Relaxed structures from a DFT study of Cd on In's site in free-standing monolayer InSe

They can include metastable forms and reference structures, such as a clean host or a free molecule. Learned potentials proposed many of the starting structures, and made any amorphous part.

A slab (CdIn71Se72, charge +1), relaxed in rev-vdW-DF2:
144
Lattice="24.2958 0 0 -12.1479 21.0408 0 0 0 21" pbc="T T F"
Se 12.148 2.337 7.745
Se 10.125 5.845 7.742
Se 14.171 5.845 7.744
Se 12.148 9.348 7.742
Se -4.048 9.357 7.744
Se 4.047 9.356 7.743
Se 8.097 9.351 7.743
Se 16.198 9.351 7.745
Se -6.068 12.856 7.742
Se 6.068 12.856 7.741
Se -2.02 19.868 7.743
Se 2.02 19.868 7.744
Se 4.065 2.346 7.763
Se 8.104 2.34 7.752
Se 16.191 2.339 7.754
Se 20.23 2.348 7.764
Se -0.002 2.523 7.775
Se -2.029 5.844 7.783
Se 2.028 5.844 7.782
Se 6.078 5.848 7.752
Se 18.217 5.849 7.755
Se 0 9.344 7.758
Se -2.024 12.858 7.751
Se 2.024 12.858 7.751
Se 10.122 12.851 7.751
Se 14.174 12.851 7.751
Se 12.148 16.346 7.761
Se -8.101 16.361 7.78
Se -4.054 16.367 7.757
Se 0 16.364 7.751
Se 4.054 16.368 7.757
Se 8.099 16.36 7.779
Se -9.964 19.778 7.77
Se 9.962 19.779 7.77
Se -6.072 19.875 7.78
Se 6.071 19.876 7.781
In 0 0 8.105
In 8.129 0.005 9.047
In 12.148 0.001 9.037
In 16.166 0.005 9.049
In 10.134 3.514 9.039
In 14.161 3.514 9.041
In 4.069 7.037 9.048
In 8.11 7.019 9.038
In 12.148 7.013 9.036
In 16.185 7.019 9.041
In 20.226 7.037 9.049
In -6.075 10.52 9.038
In -2.026 10.523 9.044
In 2.026 10.523 9.043
In 6.074 10.519 9.036
In 10.124 10.506 9.038
In 14.171 10.506 9.039
In -4.047 14.024 9.043
In 0 14.027 9.043
In 4.047 14.024 9.043
In 8.088 13.997 9.046
In 16.208 13.997 9.046
In -2.021 17.533 9.043
In 2.021 17.533 9.044
In 4.146 0.066 9.124
In 20.149 0.068 9.125
In 6.111 3.528 9.055
In 18.184 3.528 9.057
In 2.134 3.557 9.126
In 22.162 3.558 9.128
In 0 7.026 9.07
In 12.148 13.983 9.053
In 10.133 17.414 9.121
In 14.162 17.414 9.124
In -6.063 17.527 9.067
In 6.062 17.527 9.068
In 12.148 0.001 11.845
In 10.133 3.514 11.846
In 14.162 3.515 11.848
In 8.11 7.018 11.845
In 12.148 7.013 11.844
In 16.185 7.018 11.848
In 6.075 10.519 11.843
In 10.125 10.507 11.845
In 14.17 10.507 11.846
In 18.22 10.519 11.845
In 0 14.027 11.849
In 4.097 0.022 11.924
In 8.133 0.004 11.852
In 16.163 0.004 11.855
In 20.197 0.022 11.925
In 2.066 3.539 11.927
In 6.099 3.521 11.867
In 18.196 3.521 11.868
In 22.229 3.539 11.928
In -0.001 7.032 11.875
In 4.07 7.041 11.853
In 20.225 7.041 11.855
In -2.027 10.526 11.852
In 2.027 10.526 11.851
In -4.046 14.022 11.85
In 4.045 14.022 11.85
In 8.085 13.995 11.852
In 12.148 13.998 11.865
In 16.21 13.995 11.852
In -6.058 17.524 11.872
In -2.019 17.533 11.85
In 2.018 17.533 11.851
In 6.058 17.524 11.873
In 10.117 17.48 11.921
In 14.178 17.481 11.924
Cd 0.001 0 12.873
Se 8.114 2.34 13.144
Se 12.147 2.337 13.138
Se 16.181 2.34 13.146
Se 10.127 5.847 13.139
Se 14.168 5.847 13.141
Se 6.084 5.857 13.144
Se 18.211 5.857 13.146
Se 12.147 9.346 13.139
Se -4.054 9.366 13.147
Se 0 9.368 13.149
Se 4.054 9.366 13.146
Se 8.098 9.351 13.136
Se 16.197 9.352 13.138
Se -6.064 12.847 13.146
Se 6.064 12.846 13.145
Se 10.118 12.843 13.142
Se 14.178 12.843 13.143
Se -2.023 12.86 13.142
Se 2.022 12.86 13.141
Se -4.036 16.357 13.148
Se -0.001 16.362 13.142
Se 4.035 16.357 13.148
Se -2.01 19.868 13.146
Se 2.009 19.868 13.147
Se 4.081 2.356 13.196
Se 20.214 2.356 13.198
Se -2.047 5.891 13.16
Se 2.047 5.89 13.159
Se -8.071 16.323 13.156
Se 8.071 16.323 13.155
Se 12.147 16.328 13.193
Se -6.024 19.868 13.156
Se 6.024 19.868 13.158
Se 0 2.549 13.259
Se -9.939 19.765 13.258
Se 9.941 19.766 13.251

A slab (CdIn71Se72, net moment 1 μB), relaxed in rev-vdW-DF2:
144
Lattice="24.2958 0 0 -12.1479 21.0408 0 0 0 21" pbc="T T F"
Se 4.052 2.339 7.81
Se 8.099 2.337 7.799
Se 12.148 2.339 7.79
Se 16.197 2.337 7.799
Se 20.244 2.34 7.81
Se 6.074 5.845 7.798
Se 10.123 5.845 7.79
Se 14.172 5.845 7.79
Se 18.222 5.845 7.799
Se -2.025 5.852 7.798
Se 2.025 5.852 7.798
Se 0 9.349 7.803
Se -4.049 9.354 7.792
Se 4.049 9.354 7.792
Se 8.099 9.351 7.79
Se 12.148 9.351 7.79
Se 16.197 9.351 7.79
Se -6.071 12.857 7.792
Se -2.024 12.859 7.794
Se 2.024 12.859 7.794
Se 6.071 12.857 7.792
Se 10.122 12.858 7.799
Se 14.173 12.858 7.798
Se -8.093 16.362 7.798
Se -4.052 16.367 7.803
Se 0 16.364 7.794
Se 4.052 16.367 7.803
Se 8.091 16.36 7.797
Se 12.149 16.362 7.809
Se -6.068 19.868 7.798
Se -2.022 19.87 7.792
Se 2.022 19.87 7.792
Se 6.067 19.868 7.797
Se 0 2.348 7.925
Se -10.115 19.867 7.924
Se 10.115 19.868 7.926
In 4.101 0.018 9.131
In 8.106 -0.002 9.087
In 12.148 0.001 9.081
In 16.189 -0.002 9.087
In 20.193 0.019 9.13
In 2.067 3.543 9.13
In 6.081 3.511 9.093
In 10.126 3.508 9.082
In 14.17 3.508 9.082
In 18.215 3.511 9.093
In 22.229 3.543 9.131
In -4.052 7.021 9.087
In 0 7.013 9.099
In 4.052 7.021 9.087
In 8.101 7.015 9.082
In 12.148 7.014 9.08
In 16.194 7.015 9.082
In -6.076 10.52 9.081
In -2.026 10.522 9.086
In 2.026 10.522 9.086
In 6.075 10.52 9.081
In 10.124 10.517 9.082
In 14.172 10.517 9.082
In -8.093 14.022 9.086
In -4.048 14.025 9.086
In 0 14.027 9.084
In 4.049 14.025 9.086
In 8.093 14.021 9.088
In 12.148 14.019 9.093
In -6.074 17.534 9.099
In -2.022 17.534 9.086
In 2.022 17.535 9.086
In 6.074 17.534 9.099
In 10.113 17.478 9.128
In 14.182 17.48 9.132
In 0.001 0 9.191
In 4.09 0.002 11.932
In 12.148 0.002 11.887
In 20.206 0.002 11.931
In -2.046 3.541 11.931
In 2.046 3.541 11.931
In 6.078 3.51 11.901
In 10.126 3.509 11.888
In 14.17 3.509 11.889
In 18.218 3.509 11.901
In -4.054 7.027 11.894
In 0 7.017 11.908
In 4.054 7.027 11.894
In 8.102 7.015 11.888
In 12.148 7.014 11.887
In 16.194 7.015 11.888
In -6.076 10.519 11.887
In -2.027 10.524 11.892
In 2.027 10.524 11.892
In 6.076 10.519 11.887
In 10.124 10.517 11.889
In 14.172 10.517 11.889
In -8.09 14.017 11.894
In -4.047 14.024 11.892
In 0 14.027 11.891
In 4.047 14.024 11.892
In 8.089 14.017 11.895
In 12.148 14.023 11.901
In -10.105 17.499 11.932
In -6.071 17.532 11.908
In -2.02 17.534 11.892
In 2.02 17.534 11.892
In 6.072 17.532 11.908
In 10.105 17.497 11.928
In -4.036 21.038 11.894
In 4.036 21.038 11.895
Cd 0 0 12.085
Se 4.065 2.347 13.21
Se 8.107 2.338 13.18
Se 12.148 2.338 13.178
Se 16.189 2.338 13.181
Se 20.231 2.347 13.21
Se 0 2.418 13.163
Se 10.125 5.846 13.178
Se 14.171 5.846 13.179
Se -2.038 5.883 13.207
Se 2.038 5.884 13.207
Se 6.078 5.852 13.181
Se 18.218 5.852 13.181
Se 12.148 9.349 13.179
Se -4.053 9.362 13.183
Se 0 9.362 13.182
Se 4.054 9.362 13.183
Se 8.099 9.351 13.178
Se 16.197 9.351 13.178
Se -6.067 12.85 13.183
Se 6.067 12.849 13.183
Se -2.023 12.859 13.183
Se 2.023 12.859 13.182
Se 10.119 12.851 13.18
Se 14.177 12.851 13.18
Se -8.072 16.334 13.207
Se 8.072 16.334 13.208
Se 12.147 16.348 13.209
Se -4.04 16.36 13.182
Se 0 16.363 13.183
Se 4.04 16.36 13.182
Se -10.053 19.832 13.164
Se 10.054 19.831 13.16
Se -6.033 19.864 13.207
Se -2.014 19.871 13.183
Se 2.014 19.871 13.183
Se 6.034 19.864 13.208

A slab (CdIn71Se72, charge -1), relaxed in rev-vdW-DF2:
144
Lattice="24.2958 0 0 -12.1479 21.0408 0 0 0 21" pbc="T T F"
Se 0 2.312 7.755
Se 4.034 2.329 7.793
Se 8.093 2.338 7.767
Se 12.148 2.338 7.767
Se 16.203 2.338 7.769
Se 20.261 2.329 7.793
Se -2.023 5.834 7.78
Se 2.023 5.835 7.778
Se 6.071 5.84 7.767
Se 10.123 5.844 7.767
Se 14.173 5.844 7.767
Se 18.224 5.84 7.768
Se -4.049 9.349 7.765
Se 0 9.349 7.768
Se 4.049 9.35 7.766
Se 8.099 9.351 7.767
Se 12.148 9.352 7.767
Se 16.197 9.351 7.768
Se -6.075 12.86 7.765
Se -2.025 12.858 7.768
Se 2.025 12.858 7.768
Se 6.076 12.86 7.766
Se 10.126 12.863 7.768
Se 14.169 12.862 7.767
Se -8.106 16.371 7.779
Se -4.051 16.366 7.768
Se 0 16.366 7.768
Se 4.052 16.367 7.77
Se 8.106 16.372 7.779
Se 12.148 16.381 7.793
Se -10.145 19.884 7.751
Se -6.083 19.875 7.779
Se -2.027 19.872 7.766
Se 2.027 19.872 7.766
Se 6.083 19.875 7.779
Se 10.145 19.885 7.756
In 8.088 -0.002 9.056
In -1.984 3.48 9.077
In 1.983 3.481 9.076
In 6.057 3.497 9.061
In 10.117 3.503 9.054
In 14.179 3.503 9.055
In 18.239 3.497 9.062
In -4.043 7.006 9.057
In 0 7.005 9.063
In 4.042 7.005 9.057
In 8.092 7.01 9.054
In 12.148 7.014 9.054
In 16.204 7.01 9.055
In -6.071 10.522 9.053
In -2.024 10.516 9.055
In 2.024 10.517 9.055
In 6.072 10.522 9.053
In 10.123 10.528 9.055
In 14.173 10.528 9.055
In -8.102 14.037 9.056
In -4.052 14.03 9.055
In 0 14.027 9.055
In 4.052 14.029 9.056
In 8.102 14.038 9.058
In 12.149 14.046 9.062
In -6.082 17.538 9.062
In -2.028 17.535 9.055
In 2.028 17.536 9.056
In 6.082 17.539 9.064
In -10.126 17.584 9.076
In 10.125 17.582 9.076
In -8.144 21.017 9.076
In 0 21.038 9.053
In 4.06 21.038 9.057
In 8.141 21.018 9.077
In 0.002 -0.001 9.221
In -1.971 3.478 11.89
In 1.971 3.479 11.889
In 6.056 3.496 11.865
In 10.117 3.503 11.86
In 14.179 3.503 11.861
In 18.241 3.497 11.866
In -4.044 7.01 11.861
In 0.001 7.007 11.87
In 4.044 7.01 11.861
In 8.093 7.01 11.86
In 12.148 7.014 11.86
In 16.203 7.01 11.86
In -6.071 10.522 11.858
In -2.024 10.518 11.862
In 2.024 10.518 11.862
In 6.072 10.521 11.859
In 10.123 10.527 11.861
In 14.172 10.528 11.86
In -8.098 14.033 11.861
In -4.051 14.029 11.862
In 0 14.027 11.861
In 4.051 14.028 11.862
In 8.099 14.034 11.862
In 12.149 14.049 11.866
In -6.079 17.537 11.87
In -2.027 17.535 11.862
In 2.027 17.535 11.862
In 6.08 17.537 11.872
In -10.121 17.595 11.889
In 10.121 17.594 11.889
In -8.15 21.009 11.889
In -4.054 21.038 11.86
In 0 21.038 11.858
In 4.055 21.038 11.862
In 8.15 21.009 11.89
Cd 0.003 -0.001 11.975
Se 4.042 2.334 13.148
Se 12.148 2.338 13.145
Se 20.254 2.334 13.149
Se 10.123 5.845 13.147
Se 14.173 5.845 13.147
Se -4.051 9.354 13.149
Se 4.051 9.354 13.149
Se 8.099 9.351 13.146
Se 12.148 9.351 13.147
Se 16.197 9.352 13.145
Se -6.072 12.855 13.149
Se -2.024 12.859 13.148
Se 2.025 12.858 13.149
Se 6.073 12.855 13.149
Se -8.094 16.353 13.149
Se 0 16.365 13.149
Se 12.148 16.374 13.148
Se -6.061 19.874 13.15
Se -2.021 19.872 13.149
Se 2.021 19.873 13.15
Se 8.098 2.338 13.15
Se 16.198 2.338 13.15
Se 0 2.389 13.247
Se 6.074 5.844 13.15
Se 18.222 5.844 13.151
Se -2.032 5.855 13.15
Se 2.032 5.855 13.151
Se 0 9.357 13.152
Se 10.124 12.859 13.15
Se 14.172 12.859 13.151
Se -4.045 16.362 13.152
Se 4.045 16.362 13.152
Se 8.094 16.353 13.152
Se -10.078 19.846 13.249
Se 10.08 19.846 13.247
Se 6.062 19.873 13.152
